Relaxed structures from a DFT study of SiHI2 adsorbed on Ni/Si-terminated NiSi(111) precovered with 2.6 Si per nm²

They can include metastable forms and reference structures, such as a clean host or a free molecule. Learned potentials proposed many of the starting structures, and made any amorphous part.

A slab (HI2Ni42Si52), relaxed in rev-vdW-DF2 with the first 51 atoms held:
97
Lattice="12.2077 0 0 -3.6401 9.4845 0 0 0 25" pbc="T T F"
Si 10.925 0.632 6
Si 5.643 3.794 6
Si 0.36 6.955 6
Ni 10.224 2.833 6.214
Ni 4.942 5.995 6.214
Ni -0.341 9.156 6.214
Si 5.426 0.475 6.349
Si 0.144 3.637 6.349
Si 7.069 6.798 6.349
Si 1.746 1.488 6.425
Si 8.671 4.65 6.425
Si 3.389 7.811 6.425
Ni 3.874 2.291 6.56
Ni -1.409 5.453 6.56
Ni 5.516 8.614 6.56
Si 8.455 1.331 6.774
Si 3.172 4.492 6.774
Si -2.11 7.654 6.774
Ni 6.365 2.25 7.511
Ni 1.083 5.412 7.511
Ni 8.008 8.573 7.511
Ni -0.119 1.743 7.78
Ni 6.806 4.905 7.78
Ni 1.523 8.066 7.78
Si 9.998 2.662 8.517
Si 4.716 5.824 8.517
Si -0.567 8.985 8.517
Ni 2.372 1.702 8.731
Ni 9.297 4.863 8.731
Ni 4.015 8.025 8.731
Si 6.102 0.357 8.942
Si 4.499 2.505 8.866
Si 0.82 3.518 8.942
Si -0.783 5.667 8.866
Si 7.745 6.68 8.942
Si 6.142 8.828 8.866
Ni 8.229 1.16 9.077
Ni 2.947 4.321 9.077
Ni -2.336 7.483 9.077
Si 0.603 0.2 9.291
Si 7.528 3.361 9.291
Si 2.246 6.522 9.291
Ni 10.721 1.119 10.028
Ni 5.438 4.28 10.028
Ni 0.156 7.441 10.028
Ni 4.236 0.612 10.296
Ni -1.046 3.773 10.296
Ni 5.879 6.934 10.296
Si 2.147 1.531 11.033
Si 9.072 4.692 11.033
Si 3.789 7.854 11.033
Ni 6.73 0.572 11.226
Ni 8.379 6.886 11.217
Ni 1.434 3.72 11.259
Si 8.859 1.362 11.365
Si 5.179 2.387 11.443
Si 3.578 4.517 11.431
Si -0.11 5.543 11.439
Si -1.697 7.681 11.412
Si 6.828 8.702 11.478
Ni 0.375 0.013 11.611
Ni 7.303 3.194 11.604
Ni 2.02 6.34 11.603
Si 6.617 5.403 11.809
Si 1.343 8.553 11.797
Si -0.317 2.22 11.87
Ni 9.802 3.143 12.53
Ni 4.503 6.315 12.543
Ni -0.753 9.476 12.511
Ni 3.311 2.569 12.806
Ni -1.989 5.749 12.792
Ni 4.952 8.883 12.826
Si 6.55 0.383 13.559
Si 1.245 3.523 13.602
Si 8.186 6.709 13.567
Ni 5.713 2.512 13.72
Ni 0.422 5.662 13.723
Si 9.429 1.256 13.856
Ni 7.348 8.864 13.877
Si -2.636 9.3 13.925
Si 7.853 3.099 13.982
Si 4.288 4.37 14.028
Ni 6.445 5.051 14.028
Si 2.588 6.095 13.978
Si -0.985 7.535 14.014
Ni 1.2 8.168 14.009
Ni -0.591 1.942 14.186
Si 4.2 0.893 14.324
Si -1.198 4.182 14.331
Si 5.789 7.223 14.38
Si 2.051 1.714 14.931
Si 3.615 8.027 14.899
Si 8.859 4.992 15.072
Si 11.077 0.307 15.924
H -0.624 1.853 15.885
I 8.989 0.768 17.266
I -3.141 8.859 17.592

A slab (HI2Ni42Si52), relaxed in rev-vdW-DF2 with the first 51 atoms held:
97
Lattice="12.2077 0 0 -3.6401 9.4845 0 0 0 25" pbc="T T F"
Si 10.925 0.632 6
Si 5.643 3.794 6
Si 0.36 6.955 6
Ni 10.224 2.833 6.214
Ni 4.942 5.995 6.214
Ni -0.341 9.156 6.214
Si 5.426 0.475 6.349
Si 0.144 3.637 6.349
Si 7.069 6.798 6.349
Si 1.746 1.488 6.425
Si 8.671 4.65 6.425
Si 3.389 7.811 6.425
Ni 3.874 2.291 6.56
Ni -1.409 5.453 6.56
Ni 5.516 8.614 6.56
Si 8.455 1.331 6.774
Si 3.172 4.492 6.774
Si -2.11 7.654 6.774
Ni 6.365 2.25 7.511
Ni 1.083 5.412 7.511
Ni 8.008 8.573 7.511
Ni -0.119 1.743 7.78
Ni 6.806 4.905 7.78
Ni 1.523 8.066 7.78
Si 9.998 2.662 8.517
Si 4.716 5.824 8.517
Si -0.567 8.985 8.517
Ni 2.372 1.702 8.731
Ni 9.297 4.863 8.731
Ni 4.015 8.025 8.731
Si 6.102 0.357 8.942
Si 4.499 2.505 8.866
Si 0.82 3.518 8.942
Si -0.783 5.667 8.866
Si 7.745 6.68 8.942
Si 6.142 8.828 8.866
Ni 8.229 1.16 9.077
Ni 2.947 4.321 9.077
Ni -2.336 7.483 9.077
Si 0.603 0.2 9.291
Si 7.528 3.361 9.291
Si 2.246 6.522 9.291
Ni 10.721 1.119 10.028
Ni 5.438 4.28 10.028
Ni 0.156 7.441 10.028
Ni 4.236 0.612 10.296
Ni -1.046 3.773 10.296
Ni 5.879 6.934 10.296
Si 2.147 1.531 11.033
Si 9.072 4.692 11.033
Si 3.789 7.854 11.033
Ni 6.747 0.559 11.201
Ni 1.448 3.731 11.228
Ni 8.377 6.894 11.239
Si 8.871 1.358 11.436
Si 5.182 2.374 11.449
Si 3.572 4.492 11.403
Si -0.095 5.548 11.444
Si -1.697 7.681 11.433
Si 6.805 8.698 11.473
Ni 0.377 0.021 11.607
Ni 7.309 3.178 11.605
Ni 2.03 6.36 11.63
Si -0.315 2.232 11.796
Si 6.636 5.391 11.791
Si 1.32 8.559 11.785
Ni 4.54 6.259 12.453
Ni 9.781 3.158 12.557
Ni -0.786 9.478 12.561
Ni 3.315 2.572 12.823
Ni -1.956 5.722 12.812
Ni 4.947 8.887 12.893
Si 6.508 0.383 13.478
Si 1.259 3.501 13.553
Si 8.181 6.67 13.571
Ni 5.704 2.493 13.738
Ni 0.448 5.638 13.725
Ni 7.35 8.788 13.741
Si 9.589 1.209 14.033
Ni -0.443 1.825 13.995
Si 7.871 2.947 14.003
Si 4.306 4.385 14.007
Ni 6.478 4.986 13.997
Si 2.617 6.109 14.01
Si -0.966 7.515 14.028
Ni 1.21 8.154 13.989
Si -2.695 9.246 13.995
Si -1.089 4.038 14.341
Si 5.775 7.166 14.332
Si 4.182 0.874 14.36
Si 2.003 1.69 14.909
Si 8.949 4.865 14.917
Si 3.612 8.075 14.88
Si 3.385 9.071 16.992
H 6.057 0.721 17.073
I 9.221 0.476 17.711
I 2.569 7.28 18.477

A slab (HI2Ni42Si52), relaxed in rev-vdW-DF2 with the first 51 atoms held:
97
Lattice="12.2077 0 0 -3.6401 9.4845 0 0 0 25" pbc="T T F"
Si 10.925 0.632 6
Si 5.643 3.794 6
Si 0.36 6.955 6
Ni 10.224 2.833 6.214
Ni 4.942 5.995 6.214
Ni -0.341 9.156 6.214
Si 5.426 0.475 6.349
Si 0.144 3.637 6.349
Si 7.069 6.798 6.349
Si 1.746 1.488 6.425
Si 8.671 4.65 6.425
Si 3.389 7.811 6.425
Ni 3.874 2.291 6.56
Ni -1.409 5.453 6.56
Ni 5.516 8.614 6.56
Si 8.455 1.331 6.774
Si 3.172 4.492 6.774
Si -2.11 7.654 6.774
Ni 6.365 2.25 7.511
Ni 1.083 5.412 7.511
Ni 8.008 8.573 7.511
Ni -0.119 1.743 7.78
Ni 6.806 4.905 7.78
Ni 1.523 8.066 7.78
Si 9.998 2.662 8.517
Si 4.716 5.824 8.517
Si -0.567 8.985 8.517
Ni 2.372 1.702 8.731
Ni 9.297 4.863 8.731
Ni 4.015 8.025 8.731
Si 6.102 0.357 8.942
Si 4.499 2.505 8.866
Si 0.82 3.518 8.942
Si -0.783 5.667 8.866
Si 7.745 6.68 8.942
Si 6.142 8.828 8.866
Ni 8.229 1.16 9.077
Ni 2.947 4.321 9.077
Ni -2.336 7.483 9.077
Si 0.603 0.2 9.291
Si 7.528 3.361 9.291
Si 2.246 6.522 9.291
Ni 10.721 1.119 10.028
Ni 5.438 4.28 10.028
Ni 0.156 7.441 10.028
Ni 4.236 0.612 10.296
Ni -1.046 3.773 10.296
Ni 5.879 6.934 10.296
Si 2.147 1.531 11.033
Si 9.072 4.692 11.033
Si 3.789 7.854 11.033
Ni 6.735 0.571 11.239
Ni 1.464 3.721 11.2
Ni 8.373 6.892 11.228
Si 8.869 1.358 11.433
Si 3.589 4.519 11.436
Si -0.1 5.535 11.449
Si -1.71 7.654 11.403
Si 6.831 8.71 11.444
Si 5.163 2.376 11.473
Ni 0.387 0.037 11.63
Ni 7.302 3.182 11.607
Ni 2.026 6.339 11.605
Si -0.322 2.236 11.786
Si 6.611 5.393 11.796
Si 1.354 8.552 11.791
Ni -0.743 9.421 12.454
Ni 9.779 3.155 12.561
Ni 4.498 6.319 12.557
Ni -1.968 5.734 12.823
Ni 4.969 8.884 12.812
Ni 3.305 2.564 12.893
Si 1.225 3.544 13.478
Si 6.539 0.347 13.572
Si 8.184 6.663 13.553
Ni 5.708 2.466 13.741
Ni 0.421 5.655 13.738
Ni 7.373 8.8 13.725
Si 9.599 1.192 14.028
Ni -0.432 1.832 13.99
Si 7.87 2.923 13.995
Si 4.306 4.371 14.032
Ni 6.482 4.987 13.995
Si 2.589 6.109 14.003
Si -0.977 7.547 14.007
Ni 1.196 8.148 13.997
Si -2.665 9.272 14.011
Si 4.132 0.843 14.332
Si 5.836 7.2 14.341
Si -1.101 4.036 14.36
Si 1.97 1.753 14.881
Si 8.927 4.852 14.909
Si 3.667 8.027 14.917
Si 1.745 2.759 16.988
H 0.795 3.91 17.054
I 3.949 3.615 17.721
I 0.884 0.991 18.476

A slab (HI2Ni42Si52), relaxed in rev-vdW-DF2 with the first 51 atoms held:
97
Lattice="12.2077 0 0 -3.6401 9.4845 0 0 0 25" pbc="T T F"
Si 10.925 0.632 6
Si 5.643 3.794 6
Si 0.36 6.955 6
Ni 10.224 2.833 6.214
Ni 4.942 5.995 6.214
Ni -0.341 9.156 6.214
Si 5.426 0.475 6.349
Si 0.144 3.637 6.349
Si 7.069 6.798 6.349
Si 1.746 1.488 6.425
Si 8.671 4.65 6.425
Si 3.389 7.811 6.425
Ni 3.874 2.291 6.56
Ni -1.409 5.453 6.56
Ni 5.516 8.614 6.56
Si 8.455 1.331 6.774
Si 3.172 4.492 6.774
Si -2.11 7.654 6.774
Ni 6.365 2.25 7.511
Ni 1.083 5.412 7.511
Ni 8.008 8.573 7.511
Ni -0.119 1.743 7.78
Ni 6.806 4.905 7.78
Ni 1.523 8.066 7.78
Si 9.998 2.662 8.517
Si 4.716 5.824 8.517
Si -0.567 8.985 8.517
Ni 2.372 1.702 8.731
Ni 9.297 4.863 8.731
Ni 4.015 8.025 8.731
Si 6.102 0.357 8.942
Si 4.499 2.505 8.866
Si 0.82 3.518 8.942
Si -0.783 5.667 8.866
Si 7.745 6.68 8.942
Si 6.142 8.828 8.866
Ni 8.229 1.16 9.077
Ni 2.947 4.321 9.077
Ni -2.336 7.483 9.077
Si 0.603 0.2 9.291
Si 7.528 3.361 9.291
Si 2.246 6.522 9.291
Ni 10.721 1.119 10.028
Ni 5.438 4.28 10.028
Ni 0.156 7.441 10.028
Ni 4.236 0.612 10.296
Ni -1.046 3.773 10.296
Ni 5.879 6.934 10.296
Si 2.147 1.531 11.033
Si 9.072 4.692 11.033
Si 3.789 7.854 11.033
Ni 6.747 0.559 11.201
Ni 1.448 3.731 11.228
Ni 8.377 6.894 11.239
Si 8.871 1.358 11.436
Si 5.182 2.374 11.449
Si 3.572 4.492 11.403
Si -0.095 5.548 11.444
Si -1.696 7.681 11.433
Si 6.805 8.699 11.473
Ni 0.377 0.02 11.607
Ni 7.309 3.178 11.605
Ni 2.03 6.36 11.63
Si -0.314 2.232 11.796
Si 6.636 5.391 11.791
Si 1.32 8.559 11.785
Ni 4.54 6.259 12.453
Ni 9.78 3.158 12.557
Ni -0.786 9.478 12.56
Ni 3.315 2.572 12.823
Ni -1.956 5.722 12.812
Ni 4.947 8.887 12.893
Si 6.508 0.383 13.479
Si 1.259 3.501 13.553
Si 8.181 6.67 13.571
Ni 5.704 2.493 13.738
Ni 0.448 5.638 13.725
Ni 7.35 8.788 13.741
Si 9.589 1.209 14.033
Ni -0.443 1.825 13.995
Si 7.871 2.946 14.003
Si 4.306 4.385 14.007
Ni 6.479 4.986 13.997
Si 2.618 6.109 14.011
Si -0.966 7.515 14.028
Ni 1.21 8.154 13.989
Si -2.695 9.245 13.995
Si -1.088 4.038 14.341
Si 5.775 7.166 14.333
Si 4.182 0.874 14.36
Si 2.003 1.69 14.908
Si 8.95 4.865 14.916
Si 3.612 8.075 14.881
Si 3.384 9.071 16.992
H 6.059 0.725 17.071
I 9.222 0.469 17.714
I 2.558 7.284 18.476

A slab (HI2Ni42Si52), relaxed in rev-vdW-DF2 with the first 51 atoms held:
97
Lattice="12.2077 0 0 -3.6401 9.4845 0 0 0 25" pbc="T T F"
Si 10.925 0.632 6
Si 5.643 3.794 6
Si 0.36 6.955 6
Ni 10.224 2.833 6.214
Ni 4.942 5.995 6.214
Ni -0.341 9.156 6.214
Si 5.426 0.475 6.349
Si 0.144 3.637 6.349
Si 7.069 6.798 6.349
Si 1.746 1.488 6.425
Si 8.671 4.65 6.425
Si 3.389 7.811 6.425
Ni 3.874 2.291 6.56
Ni -1.409 5.453 6.56
Ni 5.516 8.614 6.56
Si 8.455 1.331 6.774
Si 3.172 4.492 6.774
Si -2.11 7.654 6.774
Ni 6.365 2.25 7.511
Ni 1.083 5.412 7.511
Ni 8.008 8.573 7.511
Ni -0.119 1.743 7.78
Ni 6.806 4.905 7.78
Ni 1.523 8.066 7.78
Si 9.998 2.662 8.517
Si 4.716 5.824 8.517
Si -0.567 8.985 8.517
Ni 2.372 1.702 8.731
Ni 9.297 4.863 8.731
Ni 4.015 8.025 8.731
Si 6.102 0.357 8.942
Si 4.499 2.505 8.866
Si 0.82 3.518 8.942
Si -0.783 5.667 8.866
Si 7.745 6.68 8.942
Si 6.142 8.828 8.866
Ni 8.229 1.16 9.077
Ni 2.947 4.321 9.077
Ni -2.336 7.483 9.077
Si 0.603 0.2 9.291
Si 7.528 3.361 9.291
Si 2.246 6.522 9.291
Ni 10.721 1.119 10.028
Ni 5.438 4.28 10.028
Ni 0.156 7.441 10.028
Ni 4.236 0.612 10.296
Ni -1.046 3.773 10.296
Ni 5.879 6.934 10.296
Si 2.147 1.531 11.033
Si 9.072 4.692 11.033
Si 3.789 7.854 11.033
Ni 6.735 0.567 11.229
Ni 8.381 6.888 11.197
Ni 1.433 3.722 11.255
Si 8.868 1.36 11.402
Si 5.188 2.381 11.44
Si 3.575 4.496 11.412
Si -0.105 5.551 11.435
Si -1.697 7.691 11.411
Si 6.83 8.697 11.496
Ni 0.373 0.013 11.614
Ni 7.315 3.18 11.608
Ni 2.026 6.344 11.604
Si -0.323 2.223 11.844
Si 6.627 5.392 11.796
Si 1.338 8.554 11.794
Ni 4.514 6.278 12.486
Ni -0.765 9.483 12.525
Ni 9.784 3.165 12.585
Ni 3.319 2.572 12.799
Ni -1.982 5.769 12.782
Ni 4.953 8.867 12.831
Si 8.154 6.705 13.508
Si 6.547 0.362 13.572
Si 1.281 3.554 13.595
Ni 5.709 2.501 13.719
Ni 0.452 5.693 13.713
Si 9.495 1.22 13.911
Ni 7.332 8.842 13.941
Si 7.847 3.001 14.018
Si 4.292 4.38 14.009
Ni 6.465 5.029 14.018
Si 2.626 6.169 13.975
Si -0.996 7.554 14.024
Ni 1.188 8.176 14
Si -2.668 9.313 13.954
Ni -0.536 1.968 14.102
Si 4.19 0.894 14.324
Si -1.134 4.204 14.301
Si 5.718 7.182 14.352
Si 2.029 1.721 14.915
Si 8.898 4.941 14.924
Si 3.573 8.095 15.05
Si 7.198 9.001 16.171
I -0.738 1.96 16.947
H 5.912 8.968 16.942
I 8.719 7.527 17.521
